Relaxed crystal structures

ZnMnBr4 (R-3m), relaxed in r2SCAN+U+rVV10:
{"group": "R-3m", "cell": {"a": 3.79, "c": 37.451}, "sites": [["Zn", "3a", 0, 0, 0], ["Mn", "3b", 0, 0, 0.5], ["Br", "6c", 0, 0, 0.208], ["Br", "6c", 0, 0, 0.3721]]}

CsMnWBr6 (Pmma), relaxed in r2SCAN+U+rVV10:
{"group": "Pmma", "cell": {"a": 6.427, "b": 7.485, "c": 13.03}, "sites": [["Mn", "2a", 0, 0, 0], ["W", "2d", 0, 0.5, 0.5], ["Cs", "2f", 0.25, 0.5, 0.1501], ["Br", "2e", 0.25, 0, 0.1635], ["Br", "4k", 0.25, 0.248, 0.9143], ["Br", "2f", 0.25, 0.5, 0.6585], ["Br", "4k", 0.25, 0.2616, 0.4195]]}

CdMnWBr7 (C2221), relaxed in r2SCAN+U+rVV10:
{"group": "C222_1", "cell": {"a": 27.374, "b": 6.748, "c": 6.34}, "sites": [["W", "4a", 0, 0, 0], ["Cd", "4a", 0.1636, 0, 0], ["Mn", "4a", 0.2123, 0.5, 0], ["Br", "4b", 0, 0.307, 0.25], ["Br", "8c", 0.0646, 0.8346, 0.251], ["Br", "8c", 0.1432, 0.3145, 0.2155], ["Br", "8c", 0.2154, 0.7949, 0.2899]]}

BeMnWBr7 (C2221), relaxed in r2SCAN+U+rVV10:
{"group": "C222_1", "cell": {"a": 29.173, "b": 6.463, "c": 6.271}, "sites": [["W", "4a", 0.0006, 0, 0], ["Be", "4a", 0.1799, 0, 0], ["Mn", "4a", 0.208, 0.5, 0], ["Br", "4b", 0, 0.322, 0.25], ["Br", "8c", 0.0615, 0.834, 0.2547], ["Br", "8c", 0.147, 0.2528, 0.1697], ["Br", "8c", 0.2197, 0.8282, 0.2507]]}

MgMnWBr7 (P2), relaxed in r2SCAN+U+rVV10:
{"group": "P2", "cell": {"a": 12.869, "b": 7.718, "c": 6.378, "beta": 90.01}, "sites": [["W", "2e", 0, 0, 0.2233], ["Mn", "1c", 0.5, 0.8691, 0], ["Mn", "1d", 0.5, 0.1207, 0.5], ["Mg", "1c", 0.5, 0.3698, 0], ["Mg", "1d", 0.5, 0.6188, 0.5], ["Br", "1a", 0, 0.2783, 0], ["Br", "2e", 0.142, 0.8557, 0], ["Br", "1b", 0, 0.7426, 0.5], ["Br", "2e", 0.1327, 0.1301, 0.5001], ["Br", "2e", 0.3804, 0.867, 0.3381], ["Br", "2e", 0.3802, 0.1224, 0.8376], ["Br", "2e", 0.3804, 0.3721, 0.3333], ["Br", "2e", 0.3807, 0.6167, 0.8334]]}
